Relaxed crystal structures

SrAg4Cd (P-6m2), relaxed in r2SCAN:
{"group": "P-6m2", "cell": {"a": 5.808, "c": 4.576}, "sites": [["Sr", "1a", 0, 0, 0], ["Ag", "1c", "1/3", "2/3", 0], ["Ag", "3k", 0.4988, 0.5012, 0.5], ["Cd", "1e", "2/3", "1/3", 0]]}

CaCdZn4 (P-6m2), relaxed in r2SCAN:
{"group": "P-6m2", "cell": {"a": 5.434, "c": 4.325}, "sites": [["Ca", "1a", 0, 0, 0], ["Zn", "1c", "1/3", "2/3", 0], ["Zn", "3k", 0.4942, 0.5058, 0.5], ["Cd", "1e", "2/3", "1/3", 0]]}

HfBe4Zn (P-6m2), relaxed in PBE:
{"group": "P-6m2", "cell": {"a": 4.692, "c": 3.555}, "sites": [["Hf", "1a", 0, 0, 0], ["Be", "1c", "1/3", "2/3", 0], ["Be", "3k", 0.4904, 0.5096, 0.5], ["Zn", "1e", "2/3", "1/3", 0]]}

NaHgZn4 (P-6m2), relaxed in r2SCAN:
{"group": "P-6m2", "cell": {"a": 5.36, "c": 4.385}, "sites": [["Na", "1a", 0, 0, 0], ["Zn", "1c", "1/3", "2/3", 0], ["Zn", "3k", 0.4949, 0.5051, 0.5], ["Hg", "1e", "2/3", "1/3", 0]]}

CaCu4Zn (P-6m2), relaxed in r2SCAN:
{"group": "P-6m2", "cell": {"a": 5.126, "c": 4}, "sites": [["Ca", "1a", 0, 0, 0], ["Cu", "1c", "1/3", "2/3", 0], ["Cu", "3k", 0.4985, 0.5015, 0.5], ["Zn", "1e", "2/3", "1/3", 0]]}

CaZnGa4 (P-6m2), relaxed in PBE:
{"group": "P-6m2", "cell": {"a": 5.739, "c": 4.29}, "sites": [["Ca", "1a", 0, 0, 0], ["Ga", "1c", "1/3", "2/3", 0], ["Ga", "3k", 0.503, 0.497, 0.5], ["Zn", "1e", "2/3", "1/3", 0]]}

LiCaCuZn3 (P-6m2), relaxed in r2SCAN:
{"group": "P-6m2", "cell": {"a": 5.253, "c": 4.203}, "sites": [["Ca", "1a", 0, 0, 0], ["Cu", "1c", "1/3", "2/3", 0], ["Zn", "3k", 0.4973, 0.5027, 0.5], ["Li", "1e", "2/3", "1/3", 0]]}

CaCu4Be (P-6m2), relaxed in r2SCAN:
{"group": "P-6m2", "cell": {"a": 5.083, "c": 3.801}, "sites": [["Ca", "1a", 0, 0, 0], ["Cu", "1c", "1/3", "2/3", 0], ["Cu", "3k", 0.5048, 0.4952, 0.5], ["Be", "1e", "2/3", "1/3", 0]]}

LiCaCu4 (P-6m2), relaxed in PBE:
{"group": "P-6m2", "cell": {"a": 5.163, "c": 4.08}, "sites": [["Ca", "1a", 0, 0, 0], ["Cu", "1c", "1/3", "2/3", 0], ["Cu", "3k", 0.499, 0.501, 0.5], ["Li", "1e", "2/3", "1/3", 0]]}

CaCu4Ga (P-6m2), relaxed in PBE:
{"group": "P-6m2", "cell": {"a": 5.217, "c": 4.046}, "sites": [["Ca", "1a", 0, 0, 0], ["Cu", "1c", "1/3", "2/3", 0], ["Cu", "3k", 0.4982, 0.5018, 0.5], ["Ga", "1e", "2/3", "1/3", 0]]}

CaMgCu3Zn (P-6m2), relaxed in r2SCAN:
{"group": "P-6m2", "cell": {"a": 5.314, "c": 4.108}, "sites": [["Ca", "1a", 0, 0, 0], ["Mg", "1c", "1/3", "2/3", 0], ["Cu", "3k", 0.5055, 0.4945, 0.5], ["Zn", "1e", "2/3", "1/3", 0]]}

YCu4Zn (P-6m2), relaxed in PBE:
{"group": "P-6m2", "cell": {"a": 5.114, "c": 4.093}, "sites": [["Y", "1a", 0, 0, 0], ["Cu", "1c", "1/3", "2/3", 0], ["Cu", "3k", 0.4988, 0.5012, 0.5], ["Zn", "1e", "2/3", "1/3", 0]]}

CaCu4Ga (P-6m2), relaxed in r2SCAN:
{"group": "P-6m2", "cell": {"a": 5.149, "c": 4.002}, "sites": [["Ca", "1a", 0, 0, 0], ["Cu", "1c", "1/3", "2/3", 0], ["Cu", "3k", 0.4981, 0.5019, 0.5], ["Ga", "1e", "2/3", "1/3", 0]]}
